Relaxed structures from a DFT study of these cases:
- HfCl4 adsorbed on a full inhibitor layer of acetic acid (bound by AcOH + OH* → C2H3O2* + H2O; 5.7 per nm²) on wurtzite CoO(0001) with 5.7 bridging OH per nm² (a model of cobalt's native oxide)
- the reaction [C2H3O2]* + HfCl4 → Cl* + [C2H3O2]HfCl3* at a full inhibitor layer of acetic acid (bound by AcOH + OH* → C2H3O2* + H2O; 5.7 per nm²) on wurtzite CoO(0001) with 5.7 bridging OH per nm² (a model of cobalt's native oxide)
- the reaction HfCl4 → HfCl3* + Cl* at a full inhibitor layer of acetic acid (bound by AcOH + OH* → C2H3O2* + H2O; 5.7 per nm²) on wurtzite CoO(0001) with 5.7 bridging OH per nm² (a model of cobalt's native oxide)
- HfCl4 adsorbed on a full inhibitor layer of acetic acid (bound by AcOH + OH* → C2H3O2* + H2O; 5.7 per nm²), less one molecule per cell, on wurtzite CoO(0001) with 5.7 bridging OH per nm² (a model of cobalt's native oxide)
- the reaction HfCl4 → HfCl3* + Cl* at a full inhibitor layer of acetic acid (bound by AcOH + OH* → C2H3O2* + H2O; 5.7 per nm²), less one molecule per cell, on wurtzite CoO(0001) with 5.7 bridging OH per nm² (a model of cobalt's native oxide)
- the reaction O-H* + HfCl4 → O-HfCl3* + HCl at a full inhibitor layer of acetic acid (bound by AcOH + OH* → C2H3O2* + H2O; 5.7 per nm²), less one molecule per cell, on wurtzite CoO(0001) with 5.7 bridging OH per nm² (a model of cobalt's native oxide)
- the reaction [C2H3O2]* + HfCl4 → Cl* + [C2H3O2]HfCl3* at a full inhibitor layer of acetic acid (bound by AcOH + OH* → C2H3O2* + H2O; 5.7 per nm²), less one molecule per cell, on wurtzite CoO(0001) with 5.7 bridging OH per nm² (a model of cobalt's native oxide)

They can include metastable forms and reference structures, such as a clean host or a free molecule. Learned potentials proposed many of the starting structures, and made any amorphous part.

A slab (C16Cl4Co48H32HfO64), relaxed in r2SCAN+rVV10 with the first 40 atoms held:
165
Lattice="12.7368 0 0 -6.3684 11.0304 0 0 0 30" pbc="T T F"
H 1.754 0.906 6
H 8.122 0.905 6.001
H 0.161 3.662 6
H 6.529 3.664 6.001
H -1.429 6.42 6.001
H 4.937 6.42 6
H -3.023 9.176 6.001
H 3.343 9.177 6.001
O 1.616 0.841 6.953
O 7.983 0.842 6.953
O 4.662 0.851 7.036
O 11.029 0.853 7.035
O 0.023 3.599 6.952
O 3.07 3.609 7.035
O 6.391 3.6 6.953
O 9.437 3.61 7.036
O -1.568 6.356 6.953
O 1.477 6.366 7.035
O 4.799 6.357 6.953
O 7.845 6.368 7.035
O -3.161 9.113 6.953
O -0.115 9.124 7.035
O 3.206 9.114 6.953
O 6.253 9.125 7.036
Co -0.131 1.685 7.573
Co 6.237 1.686 7.574
Co -1.722 4.443 7.574
Co 4.645 4.444 7.575
Co -3.314 7.199 7.574
Co 3.053 7.201 7.575
Co -4.906 9.958 7.574
Co 1.461 9.959 7.574
Co 3.227 1.888 7.74
Co 9.595 1.89 7.74
Co 1.635 4.645 7.739
Co 8.002 4.647 7.74
Co 0.044 7.403 7.741
Co 6.411 7.405 7.74
Co -1.549 10.16 7.74
Co 4.818 10.162 7.739
O 6.339 1.81 9.524
O -0.057 1.853 9.548
O -1.683 4.592 9.529
O 4.703 4.6 9.543
O -3.264 7.338 9.535
O 3.153 7.359 9.535
O -4.757 10.132 9.524
O 1.609 10.107 9.51
O 3.156 1.818 9.679
O 9.554 1.837 9.698
O 1.528 4.575 9.695
O 7.898 4.581 9.679
O -0.004 7.333 9.661
O 6.303 7.333 9.68
O -1.639 10.061 9.677
O 4.786 10.161 9.685
Co 1.516 0.923 10.239
Co 7.926 0.897 10.205
Co 6.275 3.643 10.2
Co -0.119 3.678 10.242
Co -1.656 6.435 10.153
Co 0.022 9.202 10.229
Co 3.181 9.191 10.216
Co 6.397 9.211 10.235
Co 4.766 0.894 10.277
Co 3.146 3.666 10.316
Co 9.496 3.686 10.339
Co 1.596 6.44 10.313
Co 4.69 6.416 10.283
Co 7.905 6.429 10.323
Co -3.25 9.146 10.279
Co 11.146 0.957 10.415
O 7.963 0.795 12.141
O 6.27 3.54 12.137
O -1.526 6.447 12.078
O 4.736 0.827 12.224
O 1.492 0.913 12.181
O -0.209 3.704 12.21
O 4.721 6.392 12.248
O -3.191 9.034 12.247
O 0.07 9.209 12.159
O 3.316 9.183 12.15
O 6.458 9.22 12.167
O 3.072 3.601 12.278
O 9.396 3.685 12.302
O 7.861 6.409 12.283
O 1.591 6.455 12.271
O 11.114 0.979 12.408
Co 6.373 1.708 12.805
Co 4.715 4.512 12.803
Co 1.45 4.586 12.791
Co -1.75 4.664 12.836
Co -3.17 7.191 12.804
Co -1.571 10.005 12.83
Co 1.699 10.019 12.839
Co 3.133 1.737 12.893
Co 9.427 1.825 12.931
Co 7.749 4.544 12.941
Co -0.006 7.39 12.861
Co 3.185 7.394 12.927
Co 6.282 7.406 12.87
Co -4.701 10.124 12.856
Co 4.878 10.109 12.878
Co 0.001 1.917 12.984
O -2.697 5.794 14.288
O 3.318 1.125 14.735
O 6.621 1.605 14.719
O 1.371 4.48 14.716
O 4.948 4.573 14.719
O -1.4 9.609 14.731
O 8.847 1.921 14.781
O 0.751 2.321 14.752
O 7.19 4.738 14.816
O -0.228 7.692 14.776
O 3.027 7.825 14.822
O 6.282 7.835 14.777
O 1.979 9.818 14.759
O 5.299 9.863 14.773
O -4.335 10.31 14.76
C 2.76 0.157 15.321
C 7.727 1.71 15.329
C 1.255 3.357 15.289
C 6.034 4.724 15.345
C -0.731 8.714 15.326
C 5.922 8.918 15.337
C 2.595 8.883 15.36
C -2.841 5.719 15.561
H -3.233 7.802 15.788
H 8.123 6.746 15.988
O -2.414 4.726 16.191
C -3.551 6.851 16.222
H 2.85 2.876 16.538
C 1.829 3.245 16.666
C 2.947 0.027 16.802
C 7.689 1.619 16.822
C 5.92 4.899 16.828
C -0.565 8.876 16.807
C 2.855 9.087 16.823
C 6.259 9.062 16.792
H 7.328 8.898 16.918
H 3.68 9.798 16.908
Cl 11.23 1.877 16.971
H 5.159 5.653 17.034
H -0.387 9.926 17.036
H 3.776 0.641 17.145
H 1.87 4.221 17.139
H -3.253 10.014 17.063
H 8.495 0.981 17.178
H 6.72 1.261 17.161
H 7.866 2.614 17.236
H 0.229 8.241 17.18
H 5.99 10.048 17.163
H 2.03 0.347 17.3
H 1.276 2.534 17.275
H 5.567 3.961 17.264
H 6.869 5.166 17.284
H -3.41 6.839 17.3
H 3.124 8.152 17.309
H -1.486 8.575 17.31
H 1.996 9.54 17.308
H 5.74 8.29 17.364
Cl -0.255 5.729 18.046
Hf -1.766 3.925 18.098
Cl 8.869 4.461 18.999
Cl -0.879 3.084 20.11

A slab (C16Cl4Co48H32HfO64), relaxed in r2SCAN+rVV10 with the first 40 atoms held:
165
Lattice="12.7368 0 0 -6.3684 11.0304 0 0 0 30" pbc="T T F"
H 1.754 0.906 6
H 8.122 0.905 6.001
H 0.161 3.662 6
H 6.529 3.664 6.001
H -1.429 6.42 6.001
H 4.937 6.42 6
H -3.023 9.176 6.001
H 3.343 9.177 6.001
O 1.616 0.841 6.953
O 7.983 0.842 6.953
O 4.662 0.851 7.036
O 11.029 0.853 7.035
O 0.023 3.599 6.952
O 3.07 3.609 7.035
O 6.391 3.6 6.953
O 9.437 3.61 7.036
O -1.568 6.356 6.953
O 1.477 6.366 7.035
O 4.799 6.357 6.953
O 7.845 6.368 7.035
O -3.161 9.113 6.953
O -0.115 9.124 7.035
O 3.206 9.114 6.953
O 6.253 9.125 7.036
Co -0.131 1.685 7.573
Co 6.237 1.686 7.574
Co -1.722 4.443 7.574
Co 4.645 4.444 7.575
Co -3.314 7.199 7.574
Co 3.053 7.201 7.575
Co -4.906 9.958 7.574
Co 1.461 9.959 7.574
Co 3.227 1.888 7.74
Co 9.595 1.89 7.74
Co 1.635 4.645 7.739
Co 8.002 4.647 7.74
Co 0.044 7.403 7.741
Co 6.411 7.405 7.74
Co -1.549 10.16 7.74
Co 4.818 10.162 7.739
O -0.046 1.823 9.536
O 6.351 1.785 9.533
O -1.655 4.583 9.529
O 4.736 4.574 9.544
O -3.234 7.332 9.537
O 3.148 7.317 9.542
O -4.752 10.113 9.522
O 1.609 10.078 9.514
O 3.18 1.812 9.689
O 9.543 1.812 9.69
O 1.566 4.556 9.689
O 7.906 4.566 9.676
O -0.013 7.305 9.673
O 6.317 7.325 9.679
O -1.618 10.067 9.683
O 4.779 10.118 9.68
Co 1.536 0.908 10.218
Co 7.928 0.865 10.227
Co 6.298 3.615 10.22
Co -0.082 3.656 10.213
Co -1.655 6.412 10.215
Co 0.023 9.173 10.24
Co 3.175 9.153 10.215
Co 6.401 9.197 10.242
Co 4.781 0.886 10.318
Co 3.176 3.658 10.332
Co 9.516 3.666 10.307
Co 1.584 6.406 10.333
Co 4.709 6.395 10.266
Co 7.93 6.419 10.303
Co -3.229 9.144 10.274
Co 11.142 0.921 10.37
O 7.965 0.774 12.168
O 1.513 0.937 12.161
O 6.299 3.524 12.162
O -0.129 3.679 12.157
O -1.601 6.437 12.154
O 4.73 6.383 12.231
O -3.188 9.098 12.236
O 3.289 9.14 12.152
O 0.066 9.184 12.175
O 6.463 9.224 12.177
O 4.759 0.851 12.282
O 11.102 0.915 12.348
O 3.149 3.643 12.303
O 9.437 3.661 12.26
O 1.552 6.388 12.299
O 7.878 6.404 12.254
Co -1.689 4.619 12.824
Co 6.301 7.394 12.837
Co -1.559 10.015 12.848
Co 6.41 1.709 12.871
Co 3.138 1.776 12.875
Co 9.458 1.814 12.903
Co -0.026 1.879 12.905
Co 1.497 4.525 12.871
Co 4.789 4.531 12.864
Co 7.811 4.546 12.883
Co -3.211 7.262 12.888
Co 3.167 7.337 12.885
Co -0.035 7.368 12.876
Co 1.696 9.996 12.862
Co 4.853 10.07 12.877
Co -4.705 10.152 12.858
O -2.04 4.855 14.728
O 6.242 7.792 14.746
O 3.066 1.365 14.777
O 6.783 1.658 14.783
O 9.031 1.832 14.803
O 0.089 2.283 14.811
O 1.177 4.257 14.77
O 5.151 4.723 14.763
O 7.4 4.691 14.793
O -3.159 6.812 14.791
O -0.307 7.678 14.79
O 2.926 7.691 14.786
O -1.434 9.63 14.758
O 1.938 9.718 14.786
O 5.188 9.785 14.787
O -4.432 10.445 14.77
C 2.539 0.368 15.345
C 6.266 4.803 15.346
C -2.675 5.772 15.32
C -0.897 8.649 15.343
C 5.843 8.845 15.323
C 7.907 1.698 15.362
C 0.539 3.337 15.352
C 2.481 8.724 15.356
C 2.617 0.31 16.845
C 0.316 3.489 16.831
C 6.258 5.06 16.826
C -2.861 5.583 16.799
C -1.004 8.631 16.843
C 2.631 8.806 16.849
C 6.178 8.964 16.783
C 7.911 1.556 16.859
H 7.246 8.78 16.904
H 9.441 4.599 16.97
H 6.81 5.982 17.014
H 8.194 0.527 17.086
H -0.676 3.122 17.092
H 0.444 4.528 17.127
H -2.043 8.411 17.101
H 3.383 9.567 17.067
H 3.293 1.072 17.226
H 5.241 5.148 17.198
H -3.508 6.357 17.208
H -0.769 9.618 17.244
H 5.918 9.948 17.166
H -3.424 10.349 17.154
H 1.615 0.466 17.251
H 6.924 1.75 17.273
H 8.661 2.211 17.301
H 6.781 4.253 17.343
H -1.881 5.606 17.282
H -0.36 7.869 17.276
H 2.947 7.85 17.261
H 5.641 8.194 17.34
H 1.696 9.127 17.307
H 1.055 2.882 17.359
Cl -3.957 8.17 19.533
Cl 8.595 4.405 19.977
Cl -0.768 6.15 19.965
Hf -2.995 6.325 20.529
Cl -3.127 6.601 22.806

A slab (C16Cl4Co48H32HfO64), relaxed in r2SCAN+rVV10 with the first 40 atoms held:
165
Lattice="12.7368 0 0 -6.3684 11.0304 0 0 0 30" pbc="T T F"
H 1.754 0.906 6
H 8.122 0.905 6.001
H 0.161 3.662 6
H 6.529 3.664 6.001
H -1.429 6.42 6.001
H 4.937 6.42 6
H -3.023 9.176 6.001
H 3.343 9.177 6.001
O 1.616 0.841 6.953
O 7.983 0.842 6.953
O 4.662 0.851 7.036
O 11.029 0.853 7.035
O 0.023 3.599 6.952
O 3.07 3.609 7.035
O 6.391 3.6 6.953
O 9.437 3.61 7.036
O -1.568 6.356 6.953
O 1.477 6.366 7.035
O 4.799 6.357 6.953
O 7.845 6.368 7.035
O -3.161 9.113 6.953
O -0.115 9.124 7.035
O 3.206 9.114 6.953
O 6.253 9.125 7.036
Co -0.131 1.685 7.573
Co 6.237 1.686 7.574
Co -1.722 4.443 7.574
Co 4.645 4.444 7.575
Co -3.314 7.199 7.574
Co 3.053 7.201 7.575
Co -4.906 9.958 7.574
Co 1.461 9.959 7.574
Co 3.227 1.888 7.74
Co 9.595 1.89 7.74
Co 1.635 4.645 7.739
Co 8.002 4.647 7.74
Co 0.044 7.403 7.741
Co 6.411 7.405 7.74
Co -1.549 10.16 7.74
Co 4.818 10.162 7.739
O 6.346 1.839 9.524
O -1.653 4.561 9.538
O 4.759 4.636 9.518
O 3.147 7.337 9.536
O -3.241 7.355 9.524
O 1.542 10.066 9.532
O -4.777 10.165 9.52
O -0.081 1.831 9.565
O 3.123 1.839 9.675
O 9.51 1.785 9.684
O 1.491 4.569 9.679
O 7.936 4.612 9.682
O -0.02 7.345 9.679
O 6.371 7.34 9.689
O -1.618 10.108 9.676
O 4.75 10.111 9.678
Co 7.885 0.859 10.229
Co 3.164 3.718 10.212
Co 6.315 3.672 10.203
Co -1.666 6.418 10.166
Co -3.241 9.178 10.221
Co 3.13 9.17 10.22
Co 6.392 9.219 10.235
Co 1.505 0.934 10.273
Co 4.754 0.943 10.266
Co -0.105 3.643 10.293
Co 9.507 3.643 10.292
Co 1.578 6.424 10.306
Co 4.731 6.448 10.25
Co -0.032 9.194 10.339
Co 11.105 0.909 10.377
Co 7.969 6.446 10.384
O 6.339 3.606 12.139
O 3.198 3.777 12.143
O -1.599 6.339 12.09
O 7.894 0.712 12.168
O 1.527 0.962 12.24
O 4.698 0.97 12.207
O 9.396 3.535 12.241
O 4.793 6.477 12.209
O -3.187 9.092 12.154
O 3.23 9.156 12.158
O 6.457 9.261 12.169
O -0.075 3.635 12.296
O 1.577 6.387 12.263
O 8.001 6.427 12.346
O -0.114 9.167 12.294
O 11.055 0.883 12.361
Co -1.722 4.512 12.727
Co 6.37 1.774 12.785
Co 3.127 1.946 12.816
Co 4.82 4.619 12.8
Co -0.056 7.274 12.817
Co 6.392 7.422 12.836
Co -4.674 10.129 12.837
Co 9.381 1.72 12.949
Co -0.073 1.806 12.942
Co 1.578 4.548 12.9
Co 3.182 7.344 12.876
Co 1.588 9.929 12.87
Co 4.821 10.029 12.89
Co -1.704 10.148 12.876
Co 7.866 4.545 12.957
Co -3.082 7.299 12.991
O -2.769 5.258 14.27
O 6.692 1.633 14.687
O 3.133 2.383 14.708
O 5.055 4.818 14.72
O -2.385 7.929 14.739
O -4.305 10.305 14.738
O -2.087 10.665 14.717
O 1.868 4.241 14.805
O 7.292 4.646 14.837
O -0.234 7.294 14.758
O 2.921 7.613 14.779
O 6.433 7.788 14.754
O 1.804 9.571 14.784
O 5.15 9.64 14.782
O 8.937 1.595 14.858
C 7.766 1.444 15.324
Cl -0.1 1.567 15.301
C 2.651 3.383 15.313
C 6.15 4.829 15.349
C -1.264 7.784 15.306
C 5.911 8.791 15.329
C -3.209 10.613 15.296
C 2.388 8.601 15.356
C -2.623 4.934 15.472
O -1.844 3.966 15.765
H 8.806 6.458 16.184
C 9.436 5.664 16.571
H -0.679 9.278 16.647
C -1.107 8.275 16.714
H 6.786 0.302 16.802
C 7.602 1.021 16.753
C 3.011 3.523 16.76
C 6.102 5.111 16.825
C 6.199 8.956 16.793
C -3.271 10.945 16.754
H 2.307 0.643 16.917
H 4.015 3.135 16.92
C 2.493 8.653 16.852
H 6.64 6.04 17.011
H 7.204 8.597 17.011
H 4.051 0.297 17.11
H 2.922 4.558 17.076
H 3.331 9.31 17.098
H 6.095 9.995 17.096
H 8.519 0.603 17.153
Hf -0.856 2.928 17.225
H 8.858 4.946 17.151
H 5.08 5.212 17.171
H -2.533 6.058 17.242
H -2.064 8.346 17.224
H -0.416 7.638 17.263
H 2.685 7.662 17.259
H 1.599 9.085 17.293
H -3.55 10.055 17.32
H 7.32 1.888 17.353
H 2.329 2.922 17.366
H 6.608 4.319 17.378
H 5.492 8.347 17.362
Cl 0.121 4.901 17.99
Cl 9.922 2.703 18.47
Cl 0.355 1.423 18.623

A slab (C16Co48H32O64), relaxed in r2SCAN+rVV10 with the first 40 atoms held:
160
Lattice="12.7368 0 0 -6.3684 11.0304 0 0 0 25" pbc="T T F"
H 1.754 0.906 6.001
H 8.122 0.905 6.001
H 0.161 3.662 6
H 6.529 3.664 6.001
H -1.429 6.42 6.001
H 4.937 6.42 6.001
H -3.023 9.176 6.001
H 3.343 9.177 6.001
O 1.616 0.841 6.953
O 7.983 0.842 6.953
O 4.662 0.851 7.036
O 11.029 0.853 7.035
O 0.023 3.599 6.952
O 3.07 3.609 7.035
O 6.391 3.6 6.953
O 9.437 3.61 7.036
O -1.568 6.356 6.953
O 1.477 6.366 7.035
O 4.799 6.357 6.953
O 7.845 6.368 7.035
O -3.161 9.113 6.953
O -0.115 9.124 7.035
O 3.206 9.114 6.953
O 6.253 9.125 7.036
Co -0.131 1.685 7.573
Co 6.237 1.686 7.574
Co -1.722 4.443 7.574
Co 4.645 4.444 7.574
Co -3.314 7.199 7.574
Co 3.053 7.201 7.574
Co -4.906 9.958 7.574
Co 1.461 9.959 7.574
Co 3.227 1.888 7.74
Co 9.595 1.89 7.74
Co 1.635 4.645 7.739
Co 8.002 4.647 7.74
Co 0.044 7.403 7.741
Co 6.411 7.405 7.739
Co -1.549 10.16 7.74
Co 4.818 10.162 7.739
O -0.062 1.847 9.535
O 6.336 1.809 9.531
O -1.674 4.609 9.527
O 4.72 4.602 9.541
O 3.129 7.34 9.54
O -3.253 7.355 9.538
O -4.763 10.138 9.521
O 1.594 10.104 9.513
O 3.171 1.834 9.688
O 9.535 1.833 9.69
O 1.552 4.576 9.688
O 7.895 4.588 9.677
O -0.026 7.322 9.673
O 6.304 7.343 9.679
O -1.634 10.086 9.683
O 4.772 10.137 9.68
Co 1.522 0.934 10.211
Co 7.915 0.892 10.221
Co 6.282 3.641 10.211
Co -0.102 3.681 10.208
Co -1.675 6.437 10.215
Co 0.01 9.194 10.233
Co 3.162 9.177 10.205
Co 6.395 9.217 10.244
Co 4.771 0.908 10.317
Co 3.163 3.683 10.328
Co 9.504 3.69 10.31
Co 1.571 6.426 10.336
Co 4.691 6.42 10.265
Co 7.916 6.442 10.31
Co -3.246 9.166 10.278
Co 11.132 0.942 10.371
O 3.285 9.155 12.142
O 7.96 0.786 12.16
O 1.506 0.95 12.154
O 6.293 3.534 12.152
O -0.14 3.695 12.152
O 4.724 6.401 12.23
O -1.605 6.45 12.155
O -3.197 9.101 12.239
O 0.052 9.205 12.168
O 6.459 9.24 12.178
O 4.744 0.87 12.279
O 11.088 0.931 12.347
O 3.135 3.667 12.297
O 9.424 3.678 12.262
O 1.538 6.408 12.302
O 7.862 6.42 12.261
Co 4.782 4.546 12.849
Co -1.698 4.634 12.83
Co 6.288 7.412 12.848
Co -1.573 10.033 12.843
Co 1.688 10.007 12.849
Co 6.402 1.719 12.86
Co 3.125 1.799 12.868
Co 9.445 1.829 12.901
Co -0.036 1.892 12.894
Co 1.483 4.541 12.868
Co 7.797 4.559 12.883
Co -3.219 7.265 12.892
Co -0.045 7.391 12.877
Co 3.157 7.355 12.875
Co 4.845 10.084 12.87
Co -4.708 10.168 12.858
O -2.05 4.852 14.736
O 3.052 1.398 14.772
O 6.773 1.643 14.77
O 9.021 1.833 14.803
O 0.078 2.294 14.8
O 1.158 4.274 14.767
O 5.132 4.671 14.755
O 7.383 4.67 14.797
O -3.174 6.804 14.794
O -0.326 7.705 14.793
O 2.92 7.702 14.779
O 6.231 7.816 14.76
O -1.457 9.657 14.756
O 1.932 9.729 14.774
O 5.178 9.811 14.782
O -4.444 10.476 14.77
C 2.522 0.405 15.342
C 0.524 3.347 15.345
C 6.244 4.728 15.348
C -2.696 5.763 15.328
C -0.93 8.671 15.342
C 2.465 8.732 15.346
C 5.829 8.873 15.326
C 7.895 1.685 15.355
C 2.585 0.358 16.843
C 7.877 1.515 16.849
C 0.306 3.49 16.824
C 6.205 4.926 16.836
C -2.894 5.578 16.806
C -1.075 8.639 16.839
C 2.58 8.8 16.844
C 6.142 9.002 16.792
H 7.194 8.762 16.947
H 7.863 0.441 17.047
H 9.54 4.548 16.992
H 6.221 6.004 17.014
H -0.67 3.088 17.092
H 0.398 4.533 17.12
H -2.116 8.395 17.064
H 3.305 9.578 17.091
H 5.923 10.006 17.147
H 1.578 0.51 17.237
H 3.251 1.128 17.225
H 9.098 6.271 17.19
H -3.45 10.403 17.162
H 6.974 1.949 17.273
H 8.773 1.938 17.299
H 1.073 2.912 17.345
H 5.285 4.519 17.251
H 7.081 4.49 17.313
H -1.942 5.741 17.315
H 2.906 7.847 17.252
H -0.43 7.884 17.283
H 1.625 9.091 17.279
H -0.868 9.625 17.254
H 5.544 8.279 17.35

A slab (C16Co48H32O64), relaxed in r2SCAN+rVV10 with the first 40 atoms held:
160
Lattice="12.7368 0 0 -6.3684 11.0304 0 0 0 25" pbc="T T F"
H 1.754 0.906 6.001
H 8.122 0.905 6.001
H 0.161 3.662 6
H 6.529 3.664 6.001
H -1.429 6.42 6.001
H 4.937 6.42 6.001
H -3.023 9.176 6.001
H 3.343 9.177 6.001
O 1.616 0.841 6.953
O 7.983 0.842 6.953
O 4.662 0.851 7.036
O 11.029 0.853 7.035
O 0.023 3.599 6.952
O 3.07 3.609 7.035
O 6.391 3.6 6.953
O 9.437 3.61 7.036
O -1.568 6.356 6.953
O 1.477 6.366 7.035
O 4.799 6.357 6.953
O 7.845 6.368 7.035
O -3.161 9.113 6.953
O -0.115 9.124 7.035
O 3.206 9.114 6.953
O 6.253 9.125 7.036
Co -0.131 1.685 7.573
Co 6.237 1.686 7.574
Co -1.722 4.443 7.574
Co 4.645 4.444 7.574
Co -3.314 7.199 7.574
Co 3.053 7.201 7.574
Co -4.906 9.958 7.574
Co 1.461 9.959 7.574
Co 3.227 1.888 7.74
Co 9.595 1.89 7.74
Co 1.635 4.645 7.739
Co 8.002 4.647 7.74
Co 0.044 7.403 7.741
Co 6.411 7.405 7.739
Co -1.549 10.16 7.74
Co 4.818 10.162 7.739
O -0.045 1.823 9.536
O 6.352 1.784 9.531
O -1.654 4.583 9.529
O 4.739 4.573 9.543
O -3.232 7.33 9.537
O 3.149 7.315 9.541
O -4.75 10.11 9.522
O 1.61 10.076 9.514
O 3.18 1.81 9.688
O 9.544 1.812 9.69
O 1.565 4.555 9.688
O 7.908 4.565 9.676
O -0.014 7.303 9.673
O 6.319 7.322 9.679
O -1.618 10.065 9.683
O 4.78 10.116 9.679
Co 1.536 0.905 10.217
Co 7.93 0.863 10.224
Co 6.301 3.613 10.22
Co -0.083 3.655 10.216
Co -1.654 6.409 10.222
Co 0.024 9.172 10.24
Co 3.177 9.15 10.215
Co 6.402 9.195 10.243
Co 4.782 0.885 10.315
Co 3.176 3.657 10.327
Co 9.518 3.667 10.31
Co 1.584 6.405 10.332
Co 4.711 6.393 10.266
Co 7.933 6.418 10.305
Co -3.228 9.141 10.276
Co 11.144 0.919 10.368
O 7.965 0.774 12.164
O 1.513 0.935 12.16
O 6.302 3.523 12.161
O -0.134 3.681 12.16
O -1.601 6.435 12.162
O 4.73 6.382 12.231
O -3.189 9.094 12.238
O 3.291 9.139 12.152
O 0.066 9.183 12.173
O 6.463 9.222 12.176
O 4.76 0.85 12.279
O 11.104 0.913 12.346
O 3.15 3.642 12.297
O 9.44 3.662 12.263
O 1.551 6.39 12.299
O 7.881 6.402 12.256
Co -1.691 4.621 12.845
Co 6.303 7.391 12.836
Co -1.56 10.015 12.844
Co 6.411 1.708 12.869
Co 3.139 1.776 12.871
Co 9.46 1.812 12.897
Co -0.025 1.88 12.902
Co 1.498 4.525 12.864
Co 4.789 4.529 12.86
Co 7.813 4.545 12.886
Co -3.211 7.26 12.9
Co 3.167 7.336 12.885
Co -0.035 7.368 12.879
Co 1.697 9.997 12.857
Co 4.854 10.068 12.878
Co -4.706 10.151 12.857
O -2.038 4.859 14.75
O 6.247 7.787 14.745
O 3.068 1.364 14.772
O 6.785 1.644 14.781
O 9.033 1.821 14.794
O 0.101 2.276 14.81
O 1.196 4.247 14.763
O 5.146 4.709 14.759
O 7.397 4.678 14.795
O -3.159 6.814 14.803
O -0.305 7.684 14.793
O 2.923 7.691 14.786
O -1.437 9.635 14.755
O 1.937 9.719 14.781
O 5.191 9.778 14.788
O -4.434 10.446 14.77
C 2.536 0.371 15.342
C 0.565 3.324 15.349
C 6.26 4.784 15.346
C -2.669 5.78 15.342
C -0.895 8.658 15.343
C 5.846 8.838 15.322
C 7.911 1.682 15.356
C 2.474 8.724 15.353
C 2.605 0.323 16.842
C 0.382 3.467 16.834
C 6.248 5.03 16.827
C -2.839 5.614 16.826
C -0.995 8.652 16.844
C 2.612 8.802 16.848
C 6.172 8.952 16.786
C 7.926 1.544 16.853
H 7.233 8.739 16.92
H 9.474 4.629 17.017
H 6.79 5.957 17.019
H 8.384 0.583 17.095
H -0.548 2.994 17.145
H 0.405 4.518 17.112
H -2.032 8.439 17.109
H 3.421 9.503 17.067
H 1.607 0.522 17.24
H 3.305 1.064 17.22
H 5.229 5.106 17.197
H -3.481 6.388 17.239
H -0.751 9.642 17.232
H 5.934 9.944 17.162
H -3.474 10.354 17.163
H 6.919 1.584 17.262
H 8.555 2.32 17.289
H 1.214 2.964 17.333
H 6.776 4.225 17.34
H -1.858 5.651 17.304
H 2.854 7.828 17.267
H -0.351 7.892 17.28
H 5.605 8.2 17.338
H 1.703 9.199 17.294
